Relaxed structures from a DFT study of interstitial H near the interface of Al2O3 on 4H-SiC(0001)

They can include metastable forms and reference structures, such as a clean host or a free molecule. Learned potentials proposed many of the starting structures, and made any amorphous part.

A periodic cell (Al50C75H5O81Si75, net moment 1 μB), relaxed in r2SCAN:
286
Lattice="11.0974 0 0 -0.4268 11.0892 0 0.2194 0.2714 24.2736" pbc="T T T"
C 8.183 0.794 0.14
C 10.346 3.112 0.228
C 7.323 3.745 0.236
C 4.292 4.46 0.164
C 6.498 6.671 0.188
C 0.471 8.232 0.151
C 5.611 9.624 0.244
C 0.045 0.128 0.304
C 5.187 1.518 0.31
C 3.484 7.556 0.3
C 8.696 8.918 0.268
C 2.227 2.353 0.356
C 1.315 5.274 0.392
C 9.476 5.991 0.425
C 2.647 10.411 0.529
Si 6.496 0.266 0.819
Si 8.624 2.523 0.796
Si 5.611 3.272 0.837
Si 4.763 6.204 0.758
Si 1.74 7.049 0.849
Si 6.913 8.407 0.809
Si 0.473 1.866 0.883
Si 7.743 5.458 0.889
Si 0.895 9.925 0.855
Si 9.008 10.691 0.885
Si 3.498 1.061 0.95
Si 2.652 4.068 0.997
Si 9.94 7.712 0.971
Si 3.97 9.21 1.006
Si 10.725 4.76 1.063
C 6.475 0.305 2.745
C 8.613 2.526 2.734
C 4.753 6.233 2.709
C 6.923 8.433 2.736
C 3.482 1.076 2.827
C 0.502 1.815 2.784
C 5.609 3.275 2.752
C 2.629 4.037 2.848
C 7.743 5.479 2.785
C 1.773 6.992 2.769
C 9.904 7.713 2.835
C 0.905 9.934 2.779
C 9.019 10.666 2.782
C 10.732 4.755 2.893
C 3.925 9.201 2.863
Si 1.766 0.567 3.413
Si 9.879 1.305 3.399
Si 6.901 2.034 3.369
Si 3.92 2.797 3.435
Si 9.008 4.241 3.431
Si 6.029 5 3.386
Si 3.061 5.772 3.412
Si 8.18 7.206 3.41
Si 5.21 7.943 3.395
Si 2.196 8.71 3.425
Si 10.304 9.446 3.426
Si 7.318 10.163 3.394
Si 4.351 10.927 3.434
Si 0.922 3.519 3.463
Si 0.081 6.491 3.458
C 1.767 0.558 5.311
C 9.877 1.302 5.304
C 6.89 2.034 5.285
C 3.909 2.784 5.325
C 0.921 3.513 5.342
C 9.016 4.248 5.323
C 6.03 4.999 5.294
C 3.054 5.75 5.315
C 0.072 6.478 5.341
C 8.174 7.211 5.311
C 5.193 7.944 5.303
C 2.194 8.694 5.324
C 10.305 9.439 5.319
C 7.314 10.162 5.3
C 4.334 10.917 5.323
Si 6.467 0.308 5.927
Si 3.474 1.054 5.934
Si 0.488 1.784 5.939
Si 8.588 2.524 5.93
Si 5.62 3.273 5.923
Si 2.629 4.018 5.942
Si 10.73 4.746 5.945
Si 7.738 5.487 5.93
Si 4.761 6.229 5.938
Si 9.879 7.712 5.938
Si 6.891 8.441 5.937
Si 3.91 9.183 5.935
Si 0.915 9.923 5.941
Si 9.02 10.664 5.928
Si 1.776 6.971 5.955
C 6.456 0.299 7.817
C 3.469 1.048 7.82
C 0.487 1.777 7.827
C 8.581 2.518 7.825
C 5.616 3.272 7.816
C 2.623 4.008 7.832
C 10.727 4.739 7.831
C 7.744 5.486 7.82
C 4.756 6.225 7.834
C 1.77 6.957 7.846
C 9.875 7.708 7.82
C 6.882 8.438 7.833
C 3.902 9.179 7.838
C 0.915 9.91 7.831
C 9.017 10.658 7.819
Si 8.152 0.786 8.447
Si 5.183 1.542 8.431
Si 2.195 2.28 8.449
Si 10.293 3.005 8.438
Si 7.316 3.772 8.459
Si 4.334 4.497 8.452
Si 1.336 5.229 8.466
Si 9.451 5.987 8.45
Si 6.467 6.708 8.469
Si 3.476 7.455 8.474
Si 0.483 8.184 8.465
Si 8.588 8.932 8.456
Si 5.607 9.667 8.482
Si 2.617 10.414 8.46
Si 10.729 11.136 8.452
C 8.13 0.77 10.347
C 5.175 1.548 10.304
C 10.277 2.987 10.32
C 9.464 5.995 10.326
C 8.579 8.929 10.34
C 10.726 11.117 10.346
C 2.193 2.281 10.36
C 7.319 3.778 10.382
C 4.327 4.486 10.354
C 1.328 5.208 10.376
C 6.471 6.694 10.361
C 3.464 7.45 10.381
C 0.485 8.168 10.367
C 5.598 9.66 10.409
C 2.611 10.42 10.364
Si 3.479 1.06 10.945
Si 0.473 1.764 10.917
Si 8.567 2.489 10.888
Si 5.61 3.259 10.942
Si 9.001 10.64 10.94
Si 6.413 0.312 10.991
Si 2.618 4.002 10.95
Si 10.694 4.719 10.959
Si 7.792 5.512 11.014
Si 4.765 6.216 10.966
Si 1.753 6.922 10.976
Si 9.863 7.715 10.973
Si 6.883 8.411 11.021
Si 3.883 9.178 10.991
Si 0.911 9.889 10.975
H 0.483 1.728 12.398
O 10.574 4.631 12.545
H 4.737 6.18 12.46
O 6.209 0.453 12.642
O 3.592 1.149 12.615
O 8.453 2.397 12.55
O 5.574 3.159 12.622
O 2.746 4.01 12.634
O 1.816 6.876 12.642
O 9.737 7.869 12.642
O 6.938 8.238 12.624
O 3.768 9.296 12.644
O 0.901 9.707 12.626
O 9.055 10.68 12.589
O 8.029 5.617 12.654
Al 8.117 7.304 13.535
Al 4.244 10.915 13.549
Al 3.95 2.855 13.558
Al 9.283 4.109 13.636
Al 6.887 2.218 13.653
Al 2.044 8.504 13.67
Al 10.124 9.37 13.748
Al 9.549 1.034 13.784
Al 2.507 5.41 13.923
O 10.269 2.63 14.198
O 10.401 11.059 14.496
O 7.94 0.974 14.61
O 4.973 1.762 14.614
O 7.679 3.649 14.552
O 2.729 10.152 14.63
O 3.873 4.333 14.746
O 2.895 7.067 14.708
O 8.684 8.619 14.749
O 0.491 8.776 14.788
O 1.966 1.657 14.853
O 1.175 4.579 14.934
Al 1.066 11.008 14.859
O 9.587 5.356 14.995
O 7.155 6.522 15.009
Al 0.672 2.81 15.079
H 6.235 6.801 15.098
O 5.208 10.375 15.137
Al 7.746 4.963 15.724
Al 6.634 11.224 15.827
Al 0.026 5.555 15.905
Al 3.864 9.584 16.066
Al 4.628 1.372 16.292
Al 4.359 4.359 16.436
Al 2.868 7.149 16.464
Al 8.228 8.653 16.454
O 0.965 6.892 16.588
Al 0.442 8.647 16.634
O 0.648 10.644 16.626
O 10.997 2.405 16.687
O 6.162 4.309 16.701
O 4.6 7.963 16.713
O 6.295 1.386 16.878
O 2.369 8.846 16.887
O 7.456 10.189 16.98
O 3.498 11.057 17.064
O 3.97 2.765 17.181
O 3.206 5.525 17.237
O 9.796 8.626 17.211
O 8.717 5.04 17.266
Al 0.282 0.915 17.528
O 0.192 4.774 17.558
O 7.298 7.549 17.642
Al 6.81 2.892 17.678
Al 9.936 3.584 17.716
O 8.492 2.532 17.927
Al 1.963 10.433 17.92
Al 1.754 5.223 18.32
Al 5.418 7.803 18.311
O 1.865 1.07 18.374
Al 8.547 6.443 18.352
O 10.164 0.241 18.586
O 0.673 9.011 18.622
Al 3.201 2.162 18.662
Al 7.169 10.352 18.784
O 5.592 9.565 18.889
Al 10.016 9.013 19.049
O 2.228 3.619 19.121
O 10.402 2.867 19.319
O 6.194 3.389 19.331
Al 9.144 1.504 19.402
O 5.61 6.275 19.408
O 9.769 7.212 19.375
O 4.553 1.186 19.538
O 3.777 7.806 19.47
O 2.673 10.01 19.475
O 7.356 0.857 19.572
O 1.608 6.429 19.616
Al 2.021 8.273 19.637
O 8.239 5.378 19.748
O 8.335 9.4 19.68
Al 4.302 10.461 19.736
Al 6.597 4.975 19.979
Al 0.82 3.093 20.093
Al 5.907 2.041 20.476
Al 4.47 6.827 20.728
Al 9.397 6.244 20.911
O 1.294 1.661 20.963
O 10.461 9.646 21.063
O 9.565 1.048 21.163
O 0.65 4.396 21.197
Al 1.473 6.042 21.429
Al 11.212 0.349 21.511
O 4.36 2.701 21.516
O 3.417 5.615 21.547
O 1.778 8.342 21.469
Al 8.542 9.182 21.48
O 4.441 10.172 21.482
O 8.219 7.381 21.645
O 5.637 7.752 21.732
O 7.177 2.29 21.826
O 6.484 5.059 21.785
O 10.888 6.831 21.753
Al 2.835 1.632 21.924
O 7.19 10.259 22.011
O 9.23 4.672 22.053
Al 2.878 9.556 22.238
O 2.112 11.079 22.3
Al 8.247 0.857 22.395
Al 6.833 6.737 22.514
Al 0.041 8.479 22.451
Al 7.677 3.897 22.563
Al 3.911 4.179 22.584
Al 5.626 9.424 22.573
Al 10.861 4.315 22.757
O 9.367 9.094 23.127
O 11.129 0.497 23.185
O 2.593 2.896 23.157
O 1.262 5.369 23.23
O 3.768 8.378 23.209
H 5.375 1.777 23.488
H 9.737 6.316 23.611

A periodic cell (Al50C75H5O81Si75, charge -1), relaxed in r2SCAN:
286
Lattice="11.0974 0 0 -0.4268 11.0892 0 0.2194 0.2714 24.2736" pbc="T T T"
C 8.193 0.778 0.147
C 10.349 3.098 0.22
C 7.323 3.726 0.24
C 4.292 4.433 0.163
C 6.501 6.652 0.191
C 0.473 8.209 0.164
C 5.612 9.603 0.246
C 0.05 0.108 0.307
C 5.191 1.488 0.301
C 3.489 7.52 0.291
C 8.698 8.904 0.274
C 2.653 10.345 0.252
C 2.235 2.31 0.351
C 1.32 5.245 0.397
C 9.477 5.973 0.431
Si 6.503 0.244 0.808
Si 8.629 2.505 0.79
Si 5.608 3.24 0.829
Si 4.762 6.182 0.756
Si 1.747 7.022 0.85
Si 6.912 8.391 0.806
Si 0.939 9.912 0.833
Si 3.49 0.959 0.874
Si 0.475 1.844 0.875
Si 7.743 5.439 0.887
Si 9.018 10.674 0.889
Si 2.656 4.029 0.991
Si 9.944 7.697 0.969
Si 3.936 9.207 0.97
Si 10.727 4.739 1.06
C 6.478 0.283 2.742
C 8.616 2.507 2.735
C 5.609 3.249 2.747
C 4.755 6.207 2.711
C 6.923 8.413 2.737
C 3.479 1.032 2.779
C 0.502 1.796 2.783
C 2.63 4.009 2.844
C 7.743 5.459 2.787
C 1.774 6.967 2.773
C 9.904 7.694 2.838
C 3.92 9.177 2.84
C 0.91 9.914 2.764
C 9.02 10.646 2.788
C 10.733 4.734 2.894
Si 1.771 0.542 3.395
Si 9.881 1.286 3.395
Si 6.902 2.011 3.361
Si 3.917 2.754 3.407
Si 9.008 4.221 3.428
Si 6.028 4.975 3.381
Si 3.063 5.746 3.405
Si 8.18 7.188 3.407
Si 5.203 7.926 3.379
Si 2.198 8.691 3.413
Si 10.313 9.429 3.416
Si 7.319 10.143 3.39
Si 4.348 10.9 3.413
Si 0.923 3.497 3.457
Si 0.082 6.472 3.455
C 1.768 0.539 5.304
C 9.878 1.284 5.305
C 6.891 2.015 5.282
C 3.908 2.758 5.309
C 0.921 3.495 5.34
C 9.016 4.23 5.324
C 6.03 4.979 5.293
C 3.055 5.729 5.312
C 0.071 6.46 5.341
C 8.173 7.193 5.311
C 5.192 7.926 5.297
C 2.195 8.675 5.319
C 10.307 9.421 5.315
C 7.314 10.143 5.299
C 4.334 10.897 5.313
Si 6.465 0.289 5.918
Si 3.475 1.033 5.923
Si 0.49 1.765 5.933
Si 8.588 2.506 5.926
Si 5.617 3.252 5.913
Si 2.631 3.995 5.931
Si 10.73 4.728 5.941
Si 7.738 5.469 5.926
Si 4.761 6.212 5.931
Si 1.776 6.953 5.948
Si 9.879 7.695 5.933
Si 6.89 8.423 5.931
Si 3.91 9.165 5.925
Si 0.916 9.905 5.934
Si 9.021 10.646 5.922
C 6.455 0.284 7.813
C 3.469 1.032 7.816
C 0.487 1.761 7.826
C 8.58 2.503 7.824
C 5.615 3.256 7.811
C 2.624 3.991 7.827
C 10.727 4.724 7.831
C 7.743 5.471 7.819
C 4.756 6.21 7.831
C 1.77 6.941 7.843
C 9.875 7.694 7.819
C 6.882 8.422 7.831
C 3.902 9.164 7.834
C 0.915 9.895 7.829
C 9.017 10.643 7.818
Si 8.151 0.771 8.444
Si 5.182 1.527 8.426
Si 2.195 2.264 8.446
Si 10.293 2.99 8.437
Si 4.333 4.482 8.447
Si 9.45 5.973 8.448
Si 10.728 11.12 8.449
Si 7.315 3.757 8.456
Si 1.338 5.213 8.463
Si 6.466 6.694 8.466
Si 3.476 7.441 8.469
Si 0.482 8.168 8.462
Si 8.588 8.918 8.454
Si 5.607 9.653 8.477
Si 2.618 10.399 8.457
C 8.129 0.758 10.345
C 5.175 1.537 10.301
C 10.275 2.975 10.321
C 9.463 5.985 10.326
C 8.579 8.918 10.34
C 10.725 11.104 10.346
C 2.193 2.27 10.36
C 7.318 3.767 10.382
C 4.326 4.475 10.35
C 1.329 5.197 10.374
C 6.471 6.683 10.361
C 3.463 7.438 10.379
C 0.484 8.155 10.367
C 5.598 9.649 10.404
C 2.611 10.408 10.363
Si 3.48 1.05 10.947
Si 0.472 1.752 10.916
Si 8.565 2.478 10.891
Si 5.608 3.249 10.941
Si 8.999 10.63 10.943
Si 6.413 0.301 10.99
Si 2.618 3.992 10.952
Si 10.694 4.709 10.957
Si 7.792 5.503 11.015
Si 4.764 6.204 10.963
Si 1.754 6.911 10.979
Si 9.861 7.706 10.978
Si 6.882 8.401 11.02
Si 3.884 9.166 10.988
Si 0.911 9.875 10.973
H 0.482 1.718 12.397
O 10.573 4.631 12.543
H 4.734 6.169 12.457
O 6.206 0.44 12.638
O 3.597 1.143 12.617
O 8.446 2.386 12.553
O 5.569 3.159 12.619
O 2.745 4.009 12.636
O 1.819 6.868 12.645
O 9.732 7.868 12.648
O 6.936 8.233 12.623
O 3.774 9.287 12.639
O 0.899 9.69 12.622
O 9.049 10.678 12.592
O 8.031 5.616 12.656
Al 8.112 7.309 13.547
Al 4.247 10.898 13.54
Al 3.939 2.857 13.57
Al 9.282 4.128 13.644
Al 6.879 2.229 13.668
Al 2.03 8.508 13.682
Al 9.546 1.044 13.781
Al 10.126 9.371 13.761
Al 2.512 5.427 13.928
O 10.268 2.642 14.196
O 10.419 11.074 14.476
O 7.938 0.98 14.616
O 4.991 1.794 14.623
O 7.681 3.663 14.553
O 2.721 10.169 14.611
O 2.9 7.089 14.714
O 1.979 1.703 14.829
O 3.87 4.35 14.751
O 8.674 8.631 14.762
O 0.478 8.76 14.796
O 1.171 4.609 14.933
Al 1.08 11.054 14.861
O 9.591 5.375 14.995
O 7.143 6.521 15.004
Al 0.672 2.843 15.076
H 6.246 6.845 15.147
O 5.21 10.38 15.124
Al 7.733 4.972 15.736
Al 6.625 11.237 15.837
Al 0.026 5.584 15.915
Al 3.862 9.616 16.066
Al 4.629 1.416 16.301
Al 4.358 4.388 16.447
Al 2.878 7.186 16.473
Al 8.23 8.676 16.481
O 0.982 6.907 16.615
O 0.655 10.682 16.614
O 11.012 2.439 16.681
O 6.163 4.321 16.705
Al 0.449 8.669 16.654
O 4.598 8.009 16.753
O 6.293 1.405 16.884
O 2.363 8.881 16.859
O 7.434 10.203 16.997
O 3.485 11.096 17.025
O 3.969 2.799 17.195
O 3.218 5.566 17.237
O 9.804 8.651 17.221
O 8.712 5.066 17.266
Al 0.291 0.949 17.531
O 0.183 4.807 17.563
Al 6.816 2.905 17.698
Al 9.926 3.611 17.712
O 7.295 7.569 17.652
O 8.497 2.547 17.909
Al 1.974 10.466 17.909
Al 1.745 5.303 18.318
O 1.874 1.104 18.371
Al 8.537 6.463 18.364
Al 5.384 7.848 18.378
O 10.165 0.271 18.559
O 0.683 9.043 18.626
Al 3.195 2.208 18.686
Al 7.164 10.382 18.81
O 5.586 9.607 18.971
O 2.222 3.686 19.094
Al 10.032 9.025 19.078
O 10.386 2.917 19.313
O 6.193 3.414 19.341
Al 9.183 1.515 19.428
O 5.588 6.311 19.448
O 9.777 7.217 19.374
O 2.687 10.039 19.438
O 4.557 1.205 19.546
O 3.781 7.86 19.532
O 7.376 0.897 19.579
O 1.618 6.495 19.629
Al 2.027 8.35 19.723
O 8.34 9.419 19.674
O 8.223 5.4 19.753
Al 4.276 10.48 19.841
Al 6.578 5.006 19.996
Al 0.802 3.204 20.067
Al 5.931 2.051 20.484
Al 4.454 6.881 20.8
O 1.282 1.821 20.948
Al 9.402 6.255 20.918
O 10.456 9.622 21.054
O 9.65 1.025 21.154
O 0.619 4.493 21.17
Al 0.32 0.324 21.534
O 4.364 2.696 21.514
Al 1.478 6.113 21.451
O 1.778 8.365 21.55
Al 8.566 9.211 21.481
O 3.421 5.619 21.562
O 8.231 7.402 21.643
O 4.362 10.293 21.611
O 5.674 7.819 21.726
O 7.219 2.302 21.823
O 6.486 5.085 21.8
O 10.875 6.842 21.777
Al 2.808 1.614 21.871
O 1.801 11.034 21.942
O 7.202 10.29 22.002
O 9.227 4.683 22.056
Al 8.334 0.867 22.388
Al 0.057 8.482 22.449
Al 6.845 6.772 22.514
Al 7.678 3.91 22.566
Al 3.898 4.164 22.583
Al 5.625 9.474 22.569
Al 2.807 9.718 22.591
Al 10.865 4.326 22.745
O 9.374 9.098 23.136
O 11.058 0.516 23.197
O 2.599 2.845 23.151
O 1.275 5.351 23.233
O 3.749 8.264 23.176
H 5.402 1.746 23.478
H 9.738 6.305 23.617

A periodic cell (Al50C75H5O81Si75, charge +1), relaxed in r2SCAN:
286
Lattice="11.0974 0 0 -0.4268 11.0892 0 0.2194 0.2714 24.2736" pbc="T T T"
C 8.172 0.786 0.118
C 10.318 3.07 0.227
C 7.306 3.734 0.215
C 4.274 4.426 0.173
C 6.479 6.644 0.223
C 0.434 8.195 0.203
C 5.581 9.616 0.176
C 0.053 0.081 0.287
C 5.167 1.506 0.31
C 3.425 7.498 0.278
C 8.672 8.902 0.258
C 2.583 10.463 0.284
C 2.205 2.325 0.375
C 1.286 5.226 0.382
C 9.453 5.968 0.426
Si 6.478 0.254 0.8
Si 8.598 2.51 0.794
Si 5.599 3.259 0.842
Si 4.734 6.176 0.766
Si 6.886 8.388 0.79
Si 0.45 1.83 0.884
Si 7.724 5.438 0.904
Si 1.698 7.005 0.869
Si 3.918 9.194 0.9
Si 0.866 9.886 0.881
Si 8.995 10.672 0.851
Si 3.484 1.061 0.98
Si 2.63 4.044 1.002
Si 9.908 7.688 0.986
Si 10.698 4.731 1.059
C 6.461 0.288 2.722
C 8.59 2.513 2.727
C 5.594 3.261 2.749
C 4.728 6.215 2.706
C 6.899 8.429 2.712
C 3.464 1.05 2.824
C 0.482 1.796 2.778
C 2.61 4.017 2.847
C 7.724 5.462 2.791
C 1.742 6.96 2.776
C 9.873 7.698 2.841
C 3.883 9.194 2.774
C 0.905 9.916 2.773
C 9.015 10.659 2.751
C 10.708 4.734 2.888
Si 1.747 0.55 3.414
Si 9.858 1.295 3.393
Si 6.882 2.02 3.364
Si 3.904 2.782 3.433
Si 8.986 4.227 3.435
Si 6.009 4.988 3.389
Si 3.039 5.753 3.416
Si 8.152 7.195 3.408
Si 5.178 7.938 3.358
Si 2.179 8.684 3.409
Si 10.29 9.433 3.415
Si 7.308 10.153 3.374
Si 4.336 10.902 3.409
Si 0.902 3.504 3.46
Si 0.052 6.472 3.462
C 1.749 0.55 5.303
C 9.857 1.296 5.295
C 6.871 2.025 5.277
C 3.893 2.774 5.316
C 0.903 3.506 5.336
C 8.996 4.241 5.324
C 6.011 4.992 5.292
C 3.037 5.74 5.311
C 0.049 6.469 5.339
C 8.149 7.204 5.305
C 5.169 7.941 5.272
C 2.18 8.683 5.304
C 10.288 9.433 5.304
C 7.3 10.155 5.279
C 4.317 10.901 5.297
Si 6.45 0.299 5.911
Si 3.46 1.044 5.919
Si 0.468 1.778 5.929
Si 8.568 2.518 5.928
Si 5.603 3.267 5.92
Si 2.613 4.011 5.936
Si 10.71 4.739 5.945
Si 7.717 5.481 5.932
Si 4.743 6.225 5.93
Si 1.756 6.962 5.946
Si 9.856 7.706 5.931
Si 6.869 8.436 5.921
Si 3.892 9.173 5.918
Si 0.899 9.913 5.925
Si 9.002 10.658 5.917
C 6.438 0.297 7.801
C 3.456 1.047 7.804
C 0.468 1.777 7.811
C 8.56 2.522 7.823
C 5.602 3.273 7.812
C 2.611 4.009 7.823
C 10.71 4.74 7.829
C 7.724 5.489 7.822
C 4.742 6.225 7.829
C 1.753 6.955 7.834
C 9.855 7.709 7.813
C 6.862 8.438 7.817
C 3.885 9.175 7.817
C 0.898 9.905 7.81
C 8.997 10.658 7.807
Si 8.132 0.789 8.436
Si 5.169 1.544 8.418
Si 2.177 2.284 8.427
Si 10.276 3.007 8.429
Si 8.566 8.932 8.448
Si 2.601 10.41 8.434
Si 10.715 11.134 8.428
Si 7.297 3.779 8.467
Si 4.321 4.496 8.453
Si 1.323 5.229 8.459
Si 9.431 5.989 8.45
Si 6.45 6.715 8.472
Si 3.459 7.454 8.461
Si 0.465 8.181 8.453
Si 5.589 9.665 8.461
C 8.11 0.783 10.336
C 5.161 1.555 10.293
C 2.174 2.293 10.331
C 10.264 2.996 10.311
C 9.446 6.005 10.326
C 8.557 8.938 10.337
C 2.596 10.423 10.333
C 10.717 11.121 10.316
C 7.3 3.796 10.403
C 4.318 4.488 10.363
C 1.321 5.213 10.368
C 6.454 6.714 10.373
C 3.449 7.453 10.367
C 0.473 8.171 10.354
C 5.576 9.663 10.38
Si 3.454 1.071 10.887
Si 0.461 1.768 10.889
Si 8.555 2.506 10.874
Si 10.684 4.734 10.942
Si 0.9 9.893 10.944
Si 8.991 10.658 10.908
Si 6.392 0.305 10.972
Si 5.595 3.256 10.966
Si 2.608 4.004 10.951
Si 7.776 5.546 11.047
Si 4.748 6.224 10.967
Si 1.743 6.926 10.968
Si 9.85 7.726 10.968
Si 6.857 8.435 11.028
Si 3.865 9.182 10.961
H 0.486 1.724 12.368
O 8.47 2.43 12.544
O 10.584 4.673 12.529
H 4.706 6.194 12.463
O 9.083 10.736 12.548
O 6.17 0.391 12.616
O 3.53 1.161 12.559
O 2.742 3.996 12.641
O 1.831 6.879 12.637
O 9.745 7.908 12.631
O 3.74 9.311 12.619
O 0.908 9.714 12.6
O 5.563 3.115 12.661
O 7.999 5.72 12.682
O 6.883 8.326 12.651
Al 4.151 10.999 13.45
Al 3.869 2.781 13.601
Al 8.124 7.431 13.563
Al 2.038 8.492 13.639
Al 9.603 1.063 13.725
Al 6.97 2.332 13.651
Al 9.363 4.125 13.66
Al 10.172 9.453 13.69
Al 2.561 5.402 13.92
O 10.326 2.641 14.149
H 5.853 9.463 14.422
O 10.499 11.143 14.413
O 7.98 1.024 14.576
O 4.91 1.566 14.594
O 7.725 3.752 14.567
O 8.696 8.93 14.631
O 2.799 10.19 14.619
O 2.923 7.069 14.719
O 2.066 1.713 14.795
O 3.919 4.286 14.757
O 0.519 8.808 14.766
Al 1.121 11.054 14.839
Al 0.719 2.814 15.044
O 1.264 4.563 14.956
O 5.399 10.116 15.004
O 9.748 5.241 15.051
O 7.621 6.83 15.241
Al 7.923 5.13 15.713
Al 6.788 11.233 15.827
Al 0.129 5.498 15.969
Al 3.859 9.508 16.038
Al 8.179 8.377 16.241
Al 4.685 1.41 16.313
Al 4.426 4.401 16.438
Al 2.832 7.128 16.48
O 11.015 2.383 16.632
O 0.975 6.895 16.595
Al 0.397 8.63 16.599
O 0.654 10.69 16.593
O 6.22 4.377 16.739
O 6.39 1.419 16.816
O 4.56 7.947 16.814
O 2.342 8.859 16.826
O 7.403 10.037 16.928
O 3.635 11.016 16.984
O 9.734 8.477 17.14
O 4.038 2.789 17.186
O 8.853 5.029 17.311
O 3.234 5.52 17.273
Al 0.297 0.939 17.566
O 0.327 4.72 17.63
Al 6.875 2.965 17.686
Al 10.047 3.552 17.734
O 7.314 7.444 17.719
Al 1.992 10.432 17.821
O 8.549 2.576 18.038
Al 5.643 7.747 18.219
O 1.937 1.085 18.328
Al 1.854 5.175 18.428
Al 8.645 6.442 18.367
O 9.722 11.214 18.543
O 0.611 9.055 18.595
Al 3.29 2.154 18.665
Al 7.133 10.28 18.714
O 5.56 9.449 18.892
Al 9.931 9.061 18.98
O 10.643 2.613 19.221
O 2.353 3.573 19.232
O 6.179 3.449 19.345
O 2.726 9.988 19.327
Al 9.174 1.435 19.383
O 9.837 7.215 19.404
O 7.386 0.797 19.526
O 4.63 1.177 19.463
O 5.365 6.44 19.519
O 8.217 9.283 19.614
O 1.693 6.444 19.683
Al 4.332 10.451 19.676
O 8.14 5.487 19.771
Al 1.8 8.419 19.829
Al 6.48 5.103 19.96
Al 0.986 2.859 20.15
Al 5.932 2.042 20.459
O 3.398 8.128 20.6
Al 9.445 6.28 20.926
O 10.225 9.686 20.943
O 1.526 1.367 21.017
Al 4.432 6.888 21.078
O 9.629 1.149 21.186
O 0.655 4.204 21.197
Al 1.509 5.824 21.441
Al 8.533 9.177 21.415
O 4.528 10.326 21.436
Al 11.167 0.25 21.481
O 1.383 9.095 21.51
O 4.418 2.554 21.583
O 3.421 5.465 21.598
O 11.029 6.852 21.733
O 8.291 7.389 21.708
O 7.215 2.332 21.782
O 6.445 5.137 21.787
O 5.743 7.877 21.852
O 9.246 4.693 22.023
Al 3.038 9.329 22.046
O 7.281 10.358 21.954
Al 2.98 1.436 22.131
Al 8.275 0.938 22.38
Al 7.66 3.95 22.528
Al 0.009 8.526 22.529
Al 5.769 9.596 22.489
Al 3.939 4.062 22.618
Al 6.895 6.781 22.573
Al 10.836 4.217 22.755
O 2.763 10.955 23.029
O 0.403 0.369 23.134
O 3.523 8.024 23.118
O 9.375 9.152 23.114
O 2.603 2.818 23.169
O 1.229 5.261 23.225
H 5.362 1.768 23.489
H 9.722 6.29 23.612
